Relaxed surfaces of SiO2 (C2/c)

Miller indices refer to the conventional cell with roughly a = 7.1 Å, b = 12.4 Å, c = 7.1 Å, beta = 119.6°. A slab's termination, or an adsorbate's site, needn't be the most stable one. Unless it was free, the lattice is the bulk crystal's, which may come from another functional.

A (010) slab (32 O and 16 Si atoms), relaxed in r2SCAN+rVV10 with the first 15 atoms held:
48
Lattice="7.0934 0 0 3.6161 6.1979 0 0 0 26.1639" pbc="T T F"
O 2.677 1.549 11.773
O 4.485 4.648 11.773
O 4.955 1.627 13.042
O 9.301 4.571 13.042
Si 3.421 1.133 13.122
Si 3.742 5.065 13.122
O 7.128 3.099 13.177
O 7.29 0.468 13.333
O 6.966 5.729 13.333
Si 6.405 1.764 13.723
Si 7.851 4.434 13.723
O 2.696 1.838 14.392
O 4.467 4.36 14.392
O 6.243 1.838 15.336
O 8.014 4.36 15.336
O 3.308 4.216 6.705
O 8.384 2.534 6.895
O 4.93 6.196 6.954
O 5.97 3.717 7.254
Si 8.977 3.929 7.257
Si 4.772 4.647 7.465
Si 0.988 1.25 7.869
O 8.326 4.937 8.262
O 6.573 1.23 8.451
O 2.051 1.422 9.116
O 4.262 4.843 9.069
Si 8.127 4.92 9.894
Si 5.997 1.377 9.956
O 5.028 2.636 10.169
Si 5.079 4.24 10.331
O 6.593 4.824 10.311
O 5.168 0.076 10.43
O 8.92 3.63 10.441
Si 1.714 2.023 10.597
O 7.291 1.566 10.909
Si 2.765 1.843 16.017
Si 4.37 4.4 16.01
O 3.548 5.73 16.339
O 3.653 0.52 16.39
O 3.577 3.115 16.544
Si 6.942 1.11 16.611
Si 7.308 5.075 16.604
O 1.328 1.748 16.732
O 5.822 4.479 16.719
O 6.005 1.265 17.91
O 8.213 5.135 17.942
Si 4.636 0.535 18.401
O 3.615 1.183 19.301

A (111) slab (48 O and 24 Si atoms), relaxed in r2SCAN+rVV10 with the first 30 atoms held:
72
Lattice="7.1301 0 0 -1.8587 11.0619 0 0 0 26.5391" pbc="T T F"
O 1.032 5.878 11.348
Si -0.966 8.911 11.269
O 3.871 4.894 11.49
O -0.293 3.629 11.604
O 2.545 2.645 11.746
Si 2.685 10.674 11.825
O 3.073 0.116 12.292
O 5.661 0.651 12.359
Si 0.147 4.991 12.356
O 2.982 9.224 12.452
O 5.951 5.82 12.788
Si 2.456 1.498 12.878
Si 4.367 5.487 12.909
O -1.036 9.001 12.878
O 0.924 1.284 13.27
O 3.56 6.815 13.27
Si 2.753 8.144 13.63
Si 6.522 1.07 13.661
O 1.025 4.63 13.661
O 1.168 7.811 13.751
O 4.137 4.407 14.087
O 3.317 1.917 14.18
O 5.904 2.453 14.248
Si -0.159 8.639 14.183
Si 4.434 2.957 14.715
O 4.574 10.986 14.794
O 0.282 10.001 14.935
O 3.248 8.737 15.049
O -1.043 7.753 15.191
Si 0.955 4.72 15.27
O 3.855 9.62 5.769
Si 4.245 9.648 7.223
O 4.638 10.895 8.142
O 4.39 8.371 8.185
O 4.832 5.964 8.84
Si -0.809 5.481 8.875
O 0.302 6.587 8.92
O -0.543 3.965 8.985
Si 4.216 7.379 9.433
O 2.318 4.109 9.47
Si 6.469 0.053 9.755
O 2.682 7.306 9.821
O -0.219 1.571 9.969
O 3.109 10.644 10.241
O 4.63 2.788 10.261
Si 6.207 2.963 10.267
Si 1.185 7.037 10.26
O -1.372 10.266 10.525
Si 3.225 3.627 10.616
O 5.125 7.768 10.705
O 0.516 8.42 10.784
O -0.527 5.21 15.755
O 1.994 5.863 15.834
Si 3.894 10.003 15.923
O 1.361 3.365 16.014
O 4.01 2.987 16.298
Si 5.934 6.593 16.279
Si 0.912 10.668 16.272
O 2.489 10.843 16.278
O 2.067 0.998 16.57
O 4.437 6.325 16.718
Si 2.508 2.515 16.784
Si 2.903 6.252 17.107
O 4.801 9.521 17.069
O -0.313 7.044 17.619
O 0.531 9.666 17.554
O 2.287 7.667 17.699
Si 0.798 8.149 17.665
O 2.481 2.735 18.398
O 2.729 5.26 18.354
Si 2.874 3.983 19.317
O 3.264 4.011 20.77

A (001) slab (64 O and 32 Si atoms), relaxed in r2SCAN+rVV10 with the first 42 atoms held:
96
Lattice="7.1301 0 0 -0.0467 12.3226 0 0 0 26.0925" pbc="T T F"
Si 4.628 4.555 11.055
O 1.423 5.547 11.099
Si 1.039 10.717 11.055
O 4.965 11.709 11.099
Si 6.129 0.547 11.237
Si 2.54 6.708 11.237
O 4.01 6.029 11.342
O 0.422 12.19 11.342
O 6.16 4.514 11.5
O 2.571 10.675 11.5
O 1.179 2.998 11.657
O 4.721 9.159 11.657
Si 2.649 2.319 11.762
Si 6.191 8.48 11.762
O 3.766 3.48 11.9
Si 0.561 4.472 11.944
O 0.178 9.641 11.9
Si 4.103 10.633 11.944
O 5.831 1.398 12.569
O 2.243 7.559 12.569
O 2.719 1.344 13.046
O 6.261 7.506 13.046
O 0.651 4.789 13.524
O 4.192 10.95 13.524
Si 6.061 1.635 14.148
Si 2.472 7.796 14.148
O 4.942 5.526 14.192
O 1.354 11.687 14.192
Si 1.841 0.914 14.33
Si 5.383 7.076 14.33
O 0.515 1.843 14.435
O 4.057 8.004 14.435
O 5.254 2.937 14.593
O 1.665 9.099 14.593
O 2.862 4.032 14.75
O 6.404 10.194 14.75
Si 1.536 4.961 14.855
Si 5.077 11.122 14.855
O 5.565 0.349 14.994
Si 4.447 4.24 15.037
O 1.976 6.51 14.994
Si 0.858 10.402 15.037
O 0.646 10.884 6.859
O 2.868 4.194 7.515
O 5.773 3.002 7.795
O 2.378 6.481 7.923
O 6.966 8.53 7.996
O 3.273 9.141 7.998
Si 0.016 10.169 8.049
O 3.581 1.842 8.054
Si 4.159 3.344 8.145
Si 1.542 5.061 8.195
Si 3.922 10.557 8.288
O 5.47 10.67 8.345
O 0.97 1.257 8.427
O 0.085 5.909 8.356
O 4.837 7.083 8.549
Si 3.315 7.592 8.586
O 2.989 11.767 8.635
Si 6.98 2.423 8.788
Si 6.44 7.273 8.829
Si 2.507 0.998 8.884
O 0.878 3.719 8.954
O 4.355 4.162 9.531
O 0.754 10.402 9.514
O 6.161 1.68 10.031
O 2.626 7.775 10.046
O 2.795 1.386 10.441
O 6.528 7.581 10.441
O 6.365 7.199 15.626
O 2.6 1.186 15.732
O 0.6 4.512 16.12
O 4.246 10.693 16.138
O 4.65 4.58 16.579
O 1.135 10.683 16.567
O 6.495 2.18 16.929
Si 6.654 7.706 17.161
O 3.547 8.368 17.219
Si 0.266 3.481 17.347
O 6.012 9.145 17.322
Si 5.595 0.939 17.368
Si 2.492 1.396 17.352
Si 4.484 9.8 17.544
O 1.112 7.331 17.578
O 4.12 1.411 17.706
O 1.735 2.843 17.723
Si 2.68 7.218 17.784
O 6.338 11.995 17.77
Si 5.094 5.314 17.927
O 5.82 6.707 18.116
Si 0.774 11.215 18.09
O 1.719 0.291 18.159
O 3.456 5.894 18.308
O 6.339 4.268 18.379
O 4.045 10.508 18.814
O 0.763 10.177 19.2

A (13-1) slab (48 O and 24 Si atoms), relaxed in r2SCAN+rVV10 with the first 26 atoms held:
72
Lattice="7.1757 0 0 -1.7741 11.0758 0 0 0 24.208" pbc="T T F"
Si 4.503 9.942 10.279
Si 0.872 4.767 10.509
O 6.521 0.389 10.785
O 5.703 9.004 10.813
O 2.416 0.175 10.93
O 3.084 9.441 10.871
Si 4.49 3.352 11.46
O 0.894 8.138 11.559
O 3.071 2.616 11.702
Si -0.624 8.403 12.039
Si 2.411 8.482 11.986
O 5.69 2.504 12.128
O 0.887 4.812 12.104
O 4.475 4.812 12.104
O 3.26 7.12 12.08
Si 6.539 1.142 12.223
Si 2.398 1.222 12.169
O 5.879 7.009 12.506
O 0.88 1.487 12.649
Si 4.46 6.272 12.748
O 5.866 0.184 13.337
O -0.642 9.45 13.278
O 3.247 0.621 13.395
O 2.429 9.235 13.423
Si 0.902 4.858 13.699
Si 2.673 10.759 13.929
O 3.844 3.035 7.418
O 2.918 5.645 7.411
O 1.241 3.51 7.454
Si 2.694 4.087 7.473
O 5.909 4.973 7.666
O 6.251 2.093 8.068
O -0.501 7.567 8.227
O 1.496 1.212 8.629
Si 4.785 2.386 8.614
Si 0.534 2.483 8.558
Si 5.981 6.101 8.704
O 0.798 9.916 8.708
O 4.51 9.887 8.733
Si 0.703 8.371 8.787
Si 3.032 6.331 8.931
O 2.084 7.629 8.933
O 4.051 1.019 9.034
Si 2.634 0.333 9.339
O 4.529 6.587 9.352
O 2.328 5.14 9.821
O 4.729 3.423 9.859
O 0.57 3.259 9.985
O -0.237 5.816 10.03
O 2.011 3.809 14.178
O 1.205 6.366 14.223
O 4.221 6.202 14.349
O -0.554 4.485 14.387
O 4.421 3.037 14.856
Si -0.86 9.292 14.869
O 4.899 8.606 15.174
O -0.31 1.996 15.275
Si 5.918 3.294 15.277
Si 1.071 1.253 15.421
Si 2.968 3.524 15.504
O -0.798 10.784 15.5
O 2.666 10.814 15.476
Si 1.24 7.141 15.65
Si 4.165 7.239 15.594
O 0.278 8.413 15.579
O 2.275 2.058 15.981
O 2.699 7.531 16.14
O 3.041 4.651 16.542
Si 6.256 5.537 16.735
O 6.031 3.979 16.797
O 0.533 6.115 16.754
O 5.106 6.589 16.79

A (010) slab (128 O and 64 Si atoms), relaxed in r2SCAN+rVV10 with the first 60 atoms held:
192
Lattice="14.1868 0 0 7.2322 12.3958 0 0 0 26.1639" pbc="T T F"
O 2.677 1.549 11.773
O 9.771 1.549 11.773
O 4.485 4.648 11.773
O 11.579 4.648 11.773
O 6.293 7.747 11.773
O 13.387 7.747 11.773
O 8.102 10.846 11.773
O 15.195 10.846 11.773
O 4.955 1.627 13.042
O 12.048 1.627 13.042
O 9.301 4.571 13.042
O 16.395 4.571 13.042
O 8.571 7.825 13.042
O 15.665 7.825 13.042
O 12.917 10.769 13.042
O 20.011 10.769 13.042
Si 3.421 1.133 13.122
Si 10.514 1.133 13.122
Si 3.742 5.065 13.122
Si 10.835 5.065 13.122
Si 7.037 7.331 13.122
Si 14.13 7.331 13.122
Si 7.358 11.263 13.122
Si 14.451 11.263 13.122
O 7.128 3.099 13.177
O 14.221 3.099 13.177
O 10.744 9.297 13.177
O 17.838 9.297 13.177
O 7.29 0.468 13.333
O 14.383 0.468 13.333
O 6.966 5.729 13.333
O 14.059 5.729 13.333
O 10.906 6.666 13.333
O 18 6.666 13.333
O 10.582 11.927 13.333
O 17.676 11.927 13.333
Si 6.405 1.764 13.723
Si 13.498 1.764 13.723
Si 7.851 4.434 13.723
Si 14.945 4.434 13.723
Si 10.021 7.962 13.723
Si 17.114 7.962 13.723
Si 11.468 10.632 13.723
Si 18.561 10.632 13.723
O 2.696 1.838 14.392
O 9.789 1.838 14.392
O 4.467 4.36 14.392
O 11.56 4.36 14.392
O 6.312 8.036 14.392
O 13.405 8.036 14.392
O 8.083 10.558 14.392
O 15.176 10.558 14.392
O 6.243 1.838 15.336
O 13.336 1.838 15.336
O 8.014 4.36 15.336
O 15.107 4.36 15.336
O 9.859 8.036 15.336
O 16.952 8.036 15.336
O 11.63 10.558 15.336
O 18.723 10.558 15.336
O 1.516 2.454 6.666
O 8.225 2.575 6.745
O 6.446 4.45 6.657
O 12.225 8.652 6.666
O 18.934 8.773 6.745
O 17.156 10.647 6.657
O 8.115 0.01 6.928
O 9.378 4.949 6.922
O 4.637 6.208 6.928
O 20.087 11.147 6.922
O 11.584 3.265 7.038
O 11.792 6.025 6.997
O 8.107 9.462 7.038
O 8.314 12.223 6.997
Si 8.001 4.127 7.131
Si 18.711 10.325 7.131
O 3.869 3.63 7.247
O 14.579 9.828 7.247
Si 10.966 4.601 7.441
Si 7.489 10.799 7.441
Si 5.07 4.761 7.471
Si 15.78 10.959 7.471
Si 0.893 1.267 7.581
Si 11.603 7.465 7.581
Si 2.384 3.302 7.742
Si 13.094 9.5 7.742
Si 8.029 1.37 7.782
Si 4.552 7.568 7.782
O 13.682 1.529 8.294
O 15.746 4.551 8.331
O 10.205 7.727 8.294
O 12.269 10.749 8.331
O 6.513 1.398 8.41
O 17.222 7.596 8.41
O 7.707 4.253 8.704
O 18.416 10.451 8.704
O 2.128 1.951 8.915
O 12.837 8.149 8.915
O 9.104 1.492 9.03
O 5.627 7.69 9.03
O 5.015 4.947 9.098
O 11.049 4.883 9.134
O 7.572 11.081 9.134
O 15.725 11.145 9.098
Si 13.112 1.412 9.81
Si 15.16 4.912 9.822
Si 9.635 7.61 9.81
Si 11.683 11.11 9.822
Si 6.018 1.401 9.944
Si 16.728 7.599 9.944
O 13.557 4.992 9.971
O 10.079 11.19 9.971
O 12.263 0.092 10.14
Si 8.208 4.797 10.108
O 8.786 6.29 10.14
Si 18.918 10.994 10.108
O 5.092 2.683 10.242
O 12.249 2.701 10.189
O 8.772 8.899 10.189
O 15.801 8.881 10.242
O 5.128 0.095 10.292
Si 12.064 4.31 10.252
O 15.837 6.293 10.292
Si 8.587 10.508 10.252
Si 5.377 4.255 10.515
Si 16.087 10.453 10.515
Si 8.863 2.027 10.555
Si 1.707 2.102 10.62
O 9.151 3.613 10.632
Si 5.385 8.225 10.555
Si 12.416 8.3 10.62
O 19.861 9.811 10.632
O 14.485 1.345 10.704
O 15.741 3.692 10.717
O 11.008 7.543 10.704
O 12.264 9.889 10.717
O 7.333 1.548 10.87
O 18.043 7.746 10.87
O 6.841 4.742 10.956
O 17.551 10.94 10.956
Si 2.765 1.842 16.019
Si 9.859 1.843 16.015
Si 4.371 4.4 16.009
Si 11.464 4.4 16.01
Si 6.381 8.041 16.015
Si 13.474 8.04 16.019
Si 7.986 10.598 16.01
Si 15.08 10.599 16.009
O 3.545 5.729 16.338
O 10.647 5.733 16.34
O 7.167 11.93 16.339
O 14.251 11.926 16.338
O 3.649 0.517 16.384
O 10.752 0.525 16.399
O 7.272 6.721 16.398
O 14.355 6.714 16.383
O 3.578 3.113 16.543
O 10.666 3.117 16.544
O 7.191 9.313 16.544
O 14.29 9.31 16.543
Si 6.942 1.108 16.61
Si 14.034 1.111 16.613
Si 7.309 5.075 16.603
Si 14.399 5.075 16.605
Si 10.557 7.31 16.613
Si 17.652 7.307 16.61
Si 10.922 11.273 16.605
Si 18.019 11.273 16.603
O 8.422 1.742 16.731
O 1.327 1.751 16.733
O 5.822 4.482 16.719
O 12.916 4.473 16.721
O 4.945 7.943 16.732
O 12.036 7.952 16.734
O 9.438 10.674 16.72
O 16.531 10.682 16.719
O 6.007 1.263 17.911
O 13.096 1.267 17.909
O 8.212 5.134 17.942
O 15.307 5.134 17.941
O 9.618 7.465 17.909
O 16.717 7.461 17.911
O 11.829 11.332 17.942
O 18.92 11.333 17.942
Si 4.645 0.53 18.412
Si 11.722 0.54 18.393
Si 8.247 6.735 18.397
Si 15.357 6.726 18.415
O 3.623 1.177 19.312
O 10.705 1.187 19.299
O 7.23 7.38 19.303
O 14.335 7.371 19.316
